Relaxed crystal structures

KFe2Se2 (C2/m), relaxed in r2SCAN+rVV10:
{"group": "C2/m", "cell": {"a": 14.652, "b": 3.73, "c": 3.922, "beta": 103.01}, "sites": [["K", "2a", 0, 0, 0], ["Fe", "4i", 0.2573, 0, 0.7967], ["Se", "4i", 0.3608, 0, 0.3834]]}

KNi4Se4 (Cmmm), relaxed in r2SCAN+rVV10:
{"group": "Cmmm", "cell": {"a": 14.234, "b": 5.213, "c": 5.21}, "sites": [["K", "2a", 0, 0, 0], ["Ni", "8m", 0.25, 0.25, 0.248], ["Se", "4g", 0.3546, 0, 0], ["Se", "4h", 0.1472, 0, 0.5]]}

KNi4Se2 (Cmmm), relaxed in r2SCAN+rVV10:
{"group": "Cmmm", "cell": {"a": 17.257, "b": 3.645, "c": 3.692}, "sites": [["K", "2a", 0, 0, 0], ["Ni", "4h", 0.2016, 0, 0.5], ["Ni", "4g", 0.2995, 0, 0], ["Se", "4h", 0.3832, 0, 0.5]]}

KCu4Se4 (Cmmm), relaxed in r2SCAN+rVV10:
{"group": "Cmmm", "cell": {"a": 14.715, "b": 5.276, "c": 5.271}, "sites": [["K", "2a", 0, 0, 0], ["Cu", "8m", 0.25, 0.25, 0.2498], ["Se", "4g", 0.3553, 0, 0], ["Se", "4h", 0.1448, 0, 0.5]]}

KCu3Se3 (Fmmm), relaxed in r2SCAN+rVV10:
{"group": "Fmmm", "cell": {"a": 5.329, "b": 16.088, "c": 14.481}, "sites": [["K", "8h", 0, 0.3453, 0], ["Cu", "8f", 0.25, 0.25, 0.25], ["Cu", "16k", 0.25, 0.0837, 0.25], ["Se", "8i", 0, 0, 0.3538], ["Se", "16m", 0, 0.333, 0.3561]]}

KNi3Se6 (P-31m), relaxed in r2SCAN+rVV10:
{"group": "P-31m", "cell": {"a": 6.057, "c": 7.796}, "sites": [["K", "1b", 0, 0, 0.5], ["Ni", "1a", 0, 0, 0], ["Ni", "2c", "1/3", "2/3", 0], ["Se", "6k", 0.3343, 0, 0.1633]]}

KFe4Se4 (Amm2), relaxed in r2SCAN+rVV10:
{"group": "Amm2", "cell": {"a": 5.337, "b": 5.404, "c": 14.535}, "sites": [["K", "2a", 0, 0, 0], ["Fe", "8f", 0.2468, 0.2271, 0.2495], ["Se", "2a", 0, 0, 0.3681], ["Se", "2a", 0, 0, 0.6487], ["Se", "2b", 0.5, 0, 0.1327], ["Se", "2b", 0.5, 0, 0.849]]}
